Relaxed structures: I-4 Zr3Te(110) on Im-3m Ta(110)

1 cell of Zr3Te(110) on 6 of Ta(110), with [001] along [1-1-1]; the film is strained by +1.0% and +0.4% in the plane and −0.5% along its normal. The learned potential PET-MAD placed the film on the substrate, for up to three pairs of terminations. DFT then relaxed up to 6 Å on each side of the interface, with the rest of the substrate held and the rest of the film rigid, and the same atoms of each slab alone.

The interface (30 Ta, 8 Te and 24 Zr atoms), relaxed in r2SCAN+rVV10:
62
Lattice="5.7054 0 0 -2.8527 8.0687 0 0 0 40.32" pbc="T T F"
Ta -0.95 2.687 7.22
Ta 1.902 2.687 7.22
Ta -1.901 5.377 7.22
Ta 0.951 5.377 7.22
Ta -2.852 8.066 7.22
Ta 0.001 8.066 7.22
Ta 0.951 1.344 9.426
Ta 3.804 1.344 9.426
Ta 0 4.034 9.426
Ta 2.853 4.034 9.426
Ta -0.951 6.723 9.426
Ta 1.902 6.723 9.426
Ta 0 0 11.79
Ta 2.853 0 11.79
Ta -0.951 2.69 11.79
Ta 1.902 2.69 11.79
Ta -1.902 5.379 11.79
Ta 0.951 5.379 11.79
Ta 0.956 1.333 14.065
Ta 3.813 1.343 14.121
Ta 0.009 4.026 14.115
Ta 2.879 4.038 14.106
Ta -0.958 6.711 14.121
Ta 1.884 6.698 14.103
Ta 5.591 0.029 16.314
Ta 2.027 2.59 16.302
Ta 0.894 5.301 16.446
Ta -0.816 2.848 16.482
Ta 3.72 5.438 16.47
Ta -0.02 7.93 16.521
Zr 1.156 0.919 18.572
Zr 4.03 1.722 18.939
Zr 2.029 3.949 18.856
Zr 1.856 6.814 19.04
Zr -0.798 5.141 19.08
Zr 2.282 0.086 20.923
Te 0.339 2.666 20.987
Te 3.431 5.87 21.516
Zr 3.238 2.995 21.8
Zr 0.595 5.362 22.017
Zr 4.901 0.239 22.267
Zr -0.868 7.738 23.818
Zr 0.759 2.654 24.03
Zr 3.356 4.936 24.335
Te 3.617 1.984 24.473
Te 0.497 5.397 24.991
Zr 2.278 7.818 25.552
Zr -0.72 3.175 26.793
Zr 1.827 1.411 26.875
Zr -1.026 6.494 27.205
Zr 2.132 4.731 27.288
Zr 5.13 0.109 28.545
Te 3.344 2.535 29.049
Te 0.766 5.931 29.608
Zr 0.495 2.977 29.789
Zr 3.603 5.251 30.121
Zr 2.037 0.191 30.256
Zr 2.202 7.638 31.607
Zr 3.628 2.635 31.882
Zr 0.292 4.878 32.224
Te 0.796 1.906 32.605
Te 3.156 5.276 33.153

The strained slab of I-4 Zr3Te(110) alone (8 Te and 24 Zr atoms), relaxed in r2SCAN+rVV10:
32
Lattice="5.7054 0 0 -2.8527 8.0687 0 0 0 28.8" pbc="T T F"
Zr -0.776 7.688 6.714
Zr 2.127 2.835 7.636
Zr 4.633 1.16 7.897
Zr -0.773 4.657 8.213
Zr 1.84 6.346 8.174
Zr -0.598 8.018 9.481
Te 0.482 2.385 9.99
Zr 3.343 2.855 10.602
Te 3.595 5.792 10.554
Zr 0.729 5.112 10.926
Zr 4.839 0.042 11.217
Zr -0.881 7.601 12.717
Zr 0.745 2.517 12.929
Zr 3.342 4.799 13.234
Te 3.603 1.846 13.372
Te 0.483 5.26 13.889
Zr 2.264 7.68 14.451
Zr -0.734 3.037 15.691
Zr 1.813 1.274 15.774
Zr -1.039 6.357 16.104
Zr 2.118 4.594 16.187
Zr 2.263 8.04 17.444
Te 3.33 2.398 17.948
Te 0.752 5.794 18.507
Zr 0.481 2.84 18.688
Zr 3.589 5.113 19.02
Zr 2.023 0.053 19.155
Zr 2.188 7.501 20.506
Zr 3.615 2.498 20.781
Zr 0.278 4.74 21.122
Te 0.782 1.769 21.503
Te 3.142 5.139 22.052

The interface (30 Ta, 8 Te and 24 Zr atoms), relaxed in r2SCAN+rVV10:
62
Lattice="5.7054 0 0 -2.8527 8.0687 0 0 0 38.4" pbc="T T F"
Ta -0.95 2.687 6.507
Ta 1.902 2.687 6.507
Ta -1.901 5.377 6.507
Ta 0.951 5.377 6.507
Ta -2.852 8.066 6.507
Ta 0.001 8.066 6.507
Ta 0.951 1.344 8.713
Ta 3.804 1.344 8.713
Ta 0 4.034 8.713
Ta 2.853 4.034 8.713
Ta -0.951 6.723 8.713
Ta 1.902 6.723 8.713
Ta 0 0 11.077
Ta 2.853 0 11.077
Ta -0.951 2.69 11.077
Ta 1.902 2.69 11.077
Ta -1.902 5.379 11.077
Ta 0.951 5.379 11.077
Ta 3.816 1.349 13.392
Ta 0.979 1.382 13.37
Ta -0.01 4.023 13.373
Ta -0.961 6.714 13.399
Ta 1.916 6.714 13.366
Ta 2.844 4.03 13.47
Ta 0.133 0.038 15.63
Ta 2.965 0.057 15.642
Ta 0.925 5.4 15.582
Ta 4.742 2.721 15.656
Ta 3.802 5.355 15.847
Ta 1.87 2.619 15.926
Zr 0.144 4.32 18.032
Te 1.943 6.67 18.015
Zr -0.931 7.318 18.087
Zr 4.489 1.485 18.172
Te 1.627 2.013 18.917
Zr 3.302 4.462 19.397
Zr -2.577 7.809 20.663
Zr 0.028 6.047 20.79
Zr 0.018 3.075 21.134
Zr 3.197 1.306 21.197
Zr 3.312 4.762 22.42
Te 1.55 7.171 22.981
Te 1.818 2.516 23.498
Zr -1.296 7.632 23.636
Zr 4.666 1.846 23.942
Zr 0.186 4.831 24.153
Zr 3.039 4.332 25.706
Zr 1.813 7.317 25.918
Zr 1.557 1.53 26.224
Te -1.035 6.646 26.362
Te 4.403 1.991 26.879
Zr 0.479 4.412 27.44
Zr 0.311 7.881 28.636
Zr 2.895 6.138 28.767
Zr 0.319 1.424 29.187
Zr 2.958 3.14 29.185
Zr 0.477 4.748 30.376
Te -1.197 7.226 31.068
Zr 1.649 7.801 31.286
Zr 1.784 1.96 31.749
Te 4.667 2.6 31.937
Zr 2.891 4.959 31.907

The strained slab of I-4 Zr3Te(110) alone (8 Te and 24 Zr atoms), relaxed in r2SCAN+rVV10:
32
Lattice="5.7054 0 0 -2.8527 8.0687 0 0 0 28" pbc="T T F"
Te 1.922 6.652 7.033
Zr 0.221 4.289 7.132
Zr -0.974 7.145 7.215
Zr 4.59 1.479 7.577
Te 1.767 1.95 7.787
Zr 3.396 4.446 8.53
Zr -2.451 7.788 9.734
Zr 0.137 6.029 9.808
Zr 0.141 3.03 10.121
Zr 3.239 1.294 10.266
Zr 3.406 4.767 11.526
Te 1.636 7.168 12.043
Te 1.904 2.512 12.561
Zr -1.21 7.629 12.699
Zr 4.752 1.842 13.004
Zr 0.272 4.827 13.216
Zr 3.125 4.328 14.769
Zr 1.899 7.313 14.981
Zr 1.643 1.526 15.286
Te -0.949 6.643 15.424
Te 4.489 1.988 15.941
Zr 0.565 4.408 16.503
Zr 0.398 7.877 17.698
Zr 2.981 6.134 17.83
Zr 0.406 1.42 18.25
Zr 3.044 3.136 18.247
Zr 0.563 4.745 19.439
Te -1.11 7.222 20.131
Zr 1.735 7.798 20.348
Zr 1.87 1.956 20.812
Te 4.753 2.596 20.999
Zr 2.977 4.956 20.97

The interface (30 Ta, 8 Te and 24 Zr atoms), relaxed in r2SCAN+rVV10:
62
Lattice="5.7054 0 0 -2.8527 8.0687 0 0 0 40.32" pbc="T T F"
Ta -0.95 2.687 7.126
Ta 1.902 2.687 7.126
Ta -1.901 5.377 7.126
Ta 0.951 5.377 7.126
Ta -2.852 8.066 7.126
Ta 0.001 8.066 7.126
Ta 0.951 1.344 9.331
Ta 3.804 1.344 9.331
Ta 0 4.034 9.331
Ta 2.853 4.034 9.331
Ta -0.951 6.723 9.331
Ta 1.902 6.723 9.331
Ta 0 0 11.695
Ta 2.853 0 11.695
Ta -0.951 2.69 11.695
Ta 1.902 2.69 11.695
Ta -1.902 5.379 11.695
Ta 0.951 5.379 11.695
Ta 3.809 1.342 14.04
Ta 0.962 1.354 13.987
Ta 0.001 4.024 14.003
Ta 2.873 4.09 13.978
Ta 1.873 6.721 14.012
Ta -0.969 6.726 14.078
Ta 2.061 2.828 16.18
Ta -0.856 2.747 16.336
Ta 0.813 5.387 16.283
Ta 2.809 8.015 16.3
Ta 2.831 0.018 16.365
Ta 3.755 5.304 16.513
Te 1.086 1.532 18.328
Te 1.823 6.519 18.612
Zr 3.931 1.439 18.779
Zr -1.045 6.943 19.066
Zr 0.177 4.113 19.165
Zr 2.973 4.697 20.846
Zr 1.719 1.692 21.132
Zr 1.484 7.484 21.344
Te 4.565 2.377 21.469
Te -1.374 7.025 22.016
Zr 0.397 4.608 22.521
Zr 0.245 1.196 23.804
Zr 2.793 2.959 23.887
Zr 2.793 5.945 24.216
Zr 0.245 7.708 24.299
Zr 0.391 4.282 25.539
Te 4.315 1.862 26.101
Te -1.123 6.517 26.618
Zr 1.469 1.401 26.756
Zr 1.725 7.187 27.062
Zr 2.95 4.202 27.273
Zr 0.117 4.778 28.813
Zr 4.556 1.785 29.031
Te 1.71 2.44 29.428
Zr -1.353 7.592 29.389
Te 1.495 7.125 29.998
Zr 3.224 4.664 30.482
Zr 3.069 1.313 31.793
Zr -0.037 3.016 31.79
Zr -0.125 5.963 32.097
Zr -2.593 7.5 32.351
Zr 3.062 4.346 33.244

The strained slab of I-4 Zr3Te(110) alone (8 Te and 24 Zr atoms), relaxed in r2SCAN+rVV10:
32
Lattice="5.7054 0 0 -2.8527 8.0687 0 0 0 28.8" pbc="T T F"
Te 1.204 1.795 6.769
Te 1.767 6.491 7.288
Zr 4.041 1.465 7.667
Zr -1.087 7.157 7.97
Zr 0.266 4.172 8.312
Zr 2.992 4.746 9.615
Zr 1.717 1.737 9.791
Zr 1.448 7.507 10.078
Te 4.575 2.405 10.318
Te -1.401 7.11 10.836
Zr 0.393 4.698 11.358
Zr 0.255 1.244 12.612
Zr 2.802 3.007 12.695
Zr 2.802 5.993 13.025
Zr 0.254 7.756 13.108
Zr 0.4 4.33 14.348
Te 4.324 1.91 14.91
Te -1.114 6.565 15.427
Zr 1.478 1.449 15.565
Zr 1.735 7.236 15.87
Zr 2.96 4.251 16.082
Zr 0.126 4.826 17.622
Zr 4.565 1.833 17.84
Te 1.719 2.488 18.236
Zr -1.344 7.641 18.198
Te 1.505 7.173 18.807
Zr 3.234 4.712 19.291
Zr 3.078 1.361 20.601
Zr -0.028 3.064 20.599
Zr -0.116 6.011 20.906
Zr -2.584 7.548 21.16
Zr 3.072 4.394 22.053
